Relaxed structures: Fm-3m KCl(100) on P21/c As2Se3(010)

8 cells of KCl(100) on 3 of As2Se3(010), with [010] along [101]; the film is strained by +3.5% and −2.9% in the plane and +0.2% along its normal. The learned potential PET-MAD placed the film on the substrate, for up to three pairs of terminations. DFT then relaxed up to 6 Å on each side of the interface, with the rest of the substrate held and the rest of the film rigid, and the same atoms of each slab alone.

The interface (60 As, 48 Cl, 48 K and 90 Se atoms), relaxed in r2SCAN+rVV10:
246
Lattice="-0.1093 12.1222 0 -12.9189 0 0 0 0 56" pbc="T T F"
Se -10.605 10.37 7.171
Se -6.299 10.37 7.171
Se -1.993 10.37 7.171
Se -10.54 4.961 7.326
Se -6.233 4.961 7.326
Se -1.927 4.961 7.326
As -9.066 12.05 8.02
As -4.759 12.05 8.02
As -0.453 12.05 8.02
As -8.979 3.297 8.162
As -4.673 3.297 8.162
As -0.366 3.297 8.162
Se -12.588 7.639 8.219
Se -8.281 7.639 8.219
Se -3.975 7.639 8.219
Se -10.387 1.573 9.159
Se -6.081 1.573 9.159
Se -1.774 1.573 9.159
As -11.174 9.346 9.254
As -6.867 9.346 9.254
As -2.561 9.346 9.254
As -11.174 6.024 9.373
As -6.868 6.024 9.373
As -2.561 6.024 9.373
Se -12.748 11.004 10.078
Se -8.441 11.004 10.078
Se -4.135 11.004 10.078
Se -12.702 4.325 10.255
Se -8.396 4.325 10.255
Se -4.09 4.325 10.255
Se -8.796 7.921 12.155
Se -4.489 7.921 12.155
Se -0.183 7.921 12.155
Se -8.742 1.185 12.44
Se -4.435 1.185 12.44
Se -0.129 1.185 12.44
As -10.304 6.195 13.002
As -5.997 6.195 13.002
As -1.691 6.195 13.002
As -10.311 2.859 13.221
As -6.005 2.859 13.221
As -1.698 2.859 13.221
Se -11.113 10.65 13.267
Se -6.807 10.65 13.267
Se -2.501 10.65 13.267
Se -8.906 4.589 14.227
Se -4.599 4.589 14.227
Se -0.293 4.589 14.227
As -12.519 8.92 14.274
As -8.212 8.92 14.274
As -3.906 8.92 14.274
As -12.402 0.134 14.492
As -8.096 0.134 14.492
As -3.79 0.134 14.492
Se -10.949 7.246 15.055
Se -6.643 7.246 15.055
Se -2.337 7.246 15.055
Se -10.894 1.86 15.34
Se -6.588 1.86 15.34
Se -2.281 1.86 15.34
Se -10.747 10.262 17.146
Se -6.441 10.262 17.146
Se -2.134 10.262 17.146
Se -10.692 4.877 17.431
Se -6.385 4.877 17.431
Se -2.079 4.877 17.431
As -9.239 11.988 17.993
As -4.932 11.988 17.993
As -0.626 11.988 17.993
As -9.122 3.203 18.212
As -4.816 3.203 18.212
As -0.51 3.203 18.212
Se -12.735 7.533 18.258
Se -8.429 7.533 18.258
Se -4.123 7.533 18.258
Se -10.527 1.472 19.218
Se -6.221 1.472 19.218
Se -1.915 1.472 19.218
As -11.33 9.264 19.265
As -7.024 9.264 19.265
As -2.717 9.264 19.265
As -11.337 5.927 19.483
As -7.031 5.927 19.483
As -2.725 5.927 19.483
Se -12.899 10.938 20.046
Se -8.593 10.938 20.046
Se -4.287 10.938 20.046
Se -12.845 4.201 20.331
Se -8.539 4.201 20.331
Se -4.233 4.201 20.331
Se -8.796 7.921 22.137
Se -4.489 7.921 22.137
Se -0.183 7.921 22.137
Se -8.742 1.185 22.422
Se -4.435 1.185 22.422
Se -0.129 1.185 22.422
As -10.304 6.195 22.984
As -5.997 6.195 22.984
As -1.691 6.195 22.984
As -10.311 2.859 23.203
As -6.005 2.859 23.203
As -1.698 2.859 23.203
Se -11.113 10.65 23.249
Se -6.807 10.65 23.249
Se -2.501 10.65 23.249
Se -8.906 4.589 24.209
Se -4.599 4.589 24.209
Se -0.293 4.589 24.209
As -12.519 8.92 24.256
As -8.212 8.92 24.256
As -3.906 8.92 24.256
As -12.402 0.134 24.474
As -8.096 0.134 24.474
As -3.79 0.134 24.474
Se -10.949 7.246 25.037
Se -6.643 7.246 25.037
Se -2.337 7.246 25.037
Se -10.894 1.86 25.322
Se -6.588 1.86 25.322
Se -2.281 1.86 25.322
Se -6.266 10.325 27.176
Se -1.943 10.309 27.233
Se -10.577 10.289 27.294
Se -10.505 4.93 27.366
Se -1.94 4.946 27.387
Se -6.198 4.96 27.482
As -4.783 12.08 28.004
As -8.957 3.228 28.131
As -0.371 3.258 28.101
As -9.054 12.018 28.084
As -0.438 12.043 28.089
As -4.632 3.281 28.25
Se -12.557 7.61 28.32
Se -8.254 7.622 28.346
Se -3.955 7.584 28.327
Se -10.338 1.529 29.237
Se -1.734 1.556 29.222
Se -6.038 1.552 29.259
As -6.797 9.336 29.308
As -2.595 9.328 29.325
As -11.149 5.933 29.446
As -11.197 9.313 29.408
As -6.908 5.957 29.538
As -2.493 5.959 29.493
Se -8.324 11.034 30.147
Se -4.117 11.071 30.064
Se -12.649 4.186 30.212
Se -8.466 4.247 30.24
Se -12.789 10.988 30.161
Se -4.011 4.273 30.353
Cl -11.996 9.013 33.003
K -2.238 2.911 33.138
Cl -2.312 5.984 33.082
Cl -5.578 9.007 33.053
Cl -8.73 6.008 33.16
K -5.531 5.967 33.178
K -8.797 9.032 33.182
K -2.308 9.022 33.165
Cl -2.326 12.019 33.23
K -5.612 12.066 33.159
K -8.728 2.922 33.307
Cl -5.528 2.947 33.275
K -11.974 5.981 33.252
K -12.009 12.093 33.274
Cl -11.921 2.971 33.359
Cl -8.837 12.045 33.366
K -5.488 2.94 36.336
Cl -2.266 2.951 36.29
Cl -11.99 5.996 36.311
K -8.743 5.976 36.315
Cl -5.521 5.985 36.291
K -2.308 5.967 36.284
K -12.009 9.018 36.28
Cl -8.794 9 36.289
K -5.556 9.011 36.262
Cl -2.313 8.995 36.268
Cl -12.046 12.029 36.346
Cl -5.577 12.027 36.301
K -2.36 12.041 36.319
K -11.965 2.947 36.382
Cl -8.727 2.957 36.364
K -8.799 12.04 36.385
Cl -11.959 2.944 39.434
K -8.729 2.944 39.434
Cl -5.499 2.944 39.434
K -2.269 2.944 39.434
K -11.986 5.974 39.434
Cl -8.756 5.974 39.434
K -5.527 5.974 39.434
Cl -2.297 5.974 39.434
Cl -12.013 9.005 39.434
K -8.784 9.005 39.434
Cl -5.554 9.005 39.434
K -2.324 9.005 39.434
K -12.041 12.036 39.434
Cl -8.811 12.036 39.434
K -5.581 12.036 39.434
Cl -2.352 12.036 39.434
K -11.959 2.944 42.562
Cl -8.729 2.944 42.562
K -5.499 2.944 42.562
Cl -2.269 2.944 42.562
Cl -11.986 5.974 42.562
K -8.756 5.974 42.562
Cl -5.527 5.974 42.562
K -2.297 5.974 42.562
K -12.013 9.005 42.562
Cl -8.784 9.005 42.562
K -5.554 9.005 42.562
Cl -2.324 9.005 42.562
Cl -12.041 12.036 42.562
K -8.811 12.036 42.562
Cl -5.581 12.036 42.562
K -2.352 12.036 42.562
Cl -11.965 2.945 45.689
Cl -5.506 2.945 45.689
K -8.716 2.952 45.691
K -2.256 2.952 45.691
K -11.973 5.983 45.691
Cl -8.763 5.975 45.689
K -5.514 5.983 45.691
Cl -2.303 5.975 45.689
Cl -12.02 9.006 45.689
K -8.771 9.013 45.691
Cl -5.56 9.006 45.689
K -2.311 9.013 45.691
K -12.028 12.044 45.691
Cl -8.817 12.037 45.689
K -5.568 12.044 45.691
Cl -2.358 12.037 45.689
K -11.956 2.944 48.794
Cl -8.727 2.943 48.812
K -5.496 2.944 48.794
Cl -2.268 2.943 48.812
Cl -11.984 5.973 48.812
K -8.754 5.975 48.794
Cl -5.525 5.973 48.812
K -2.294 5.975 48.794
K -12.011 9.006 48.794
Cl -8.782 9.004 48.812
K -5.551 9.006 48.794
Cl -2.322 9.004 48.812
Cl -12.039 12.035 48.812
K -8.808 12.036 48.794
Cl -5.579 12.035 48.812
K -2.349 12.036 48.794

The strained slab of Fm-3m KCl(100) alone (48 Cl and 48 K atoms), relaxed in r2SCAN+rVV10:
96
Lattice="-0.1093 12.1222 0 -12.9189 0 0 0 0 28.8" pbc="T T F"
Cl -11.953 2.946 6.592
K -8.712 2.947 6.619
Cl -5.485 2.939 6.588
K -2.249 2.94 6.621
K -11.968 5.973 6.622
Cl -8.74 5.974 6.592
K -5.507 5.971 6.616
Cl -2.282 5.968 6.595
Cl -11.999 9.003 6.593
K -8.764 9.001 6.616
Cl -5.538 9.001 6.591
K -2.297 8.997 6.615
K -12.024 12.038 6.631
Cl -8.799 12.03 6.591
K -5.566 12.031 6.62
Cl -2.335 12.03 6.598
K -11.945 2.936 9.708
Cl -8.721 2.938 9.71
K -5.489 2.939 9.702
Cl -2.26 2.937 9.712
Cl -11.975 5.967 9.714
K -8.746 5.968 9.707
Cl -5.523 5.969 9.708
K -2.288 5.969 9.71
K -12.003 8.999 9.71
Cl -8.778 8.999 9.714
K -5.547 8.999 9.704
Cl -2.314 8.999 9.711
Cl -12.029 12.031 9.716
K -8.796 12.028 9.706
Cl -5.579 12.031 9.713
K -2.342 12.029 9.712
Cl -11.961 2.934 12.834
K -8.731 2.934 12.834
Cl -5.502 2.934 12.834
K -2.272 2.934 12.834
K -11.988 5.965 12.834
Cl -8.759 5.965 12.834
K -5.529 5.965 12.834
Cl -2.299 5.965 12.834
Cl -12.016 8.995 12.834
K -8.786 8.995 12.834
Cl -5.556 8.995 12.834
K -2.326 8.995 12.834
K -12.043 12.026 12.834
Cl -8.813 12.026 12.834
K -5.584 12.026 12.834
Cl -2.354 12.026 12.834
K -11.961 2.934 15.961
Cl -8.731 2.934 15.961
K -5.502 2.934 15.961
Cl -2.272 2.934 15.961
Cl -11.988 5.965 15.961
K -8.759 5.965 15.961
Cl -5.529 5.965 15.961
K -2.299 5.965 15.961
K -12.016 8.995 15.961
Cl -8.786 8.995 15.961
K -5.556 8.995 15.961
Cl -2.326 8.995 15.961
Cl -12.043 12.026 15.961
K -8.813 12.026 15.961
Cl -5.584 12.026 15.961
K -2.354 12.026 15.961
Cl -11.967 2.935 19.089
K -8.718 2.942 19.091
Cl -5.508 2.935 19.089
K -2.259 2.942 19.091
K -11.975 5.973 19.091
Cl -8.765 5.965 19.089
K -5.516 5.973 19.091
Cl -2.305 5.965 19.089
Cl -12.022 8.996 19.089
K -8.773 9.003 19.091
Cl -5.562 8.996 19.089
K -2.313 9.003 19.091
K -12.03 12.034 19.091
Cl -8.819 12.027 19.089
K -5.57 12.034 19.091
Cl -2.36 12.027 19.089
K -11.958 2.934 22.194
Cl -8.729 2.933 22.212
K -5.499 2.934 22.194
Cl -2.27 2.933 22.212
Cl -11.986 5.963 22.212
K -8.756 5.965 22.194
Cl -5.527 5.963 22.212
K -2.296 5.965 22.194
K -12.013 8.996 22.194
Cl -8.784 8.994 22.212
K -5.553 8.996 22.194
Cl -2.325 8.994 22.212
Cl -12.041 12.025 22.212
K -8.81 12.026 22.194
Cl -5.582 12.025 22.212
K -2.351 12.026 22.194
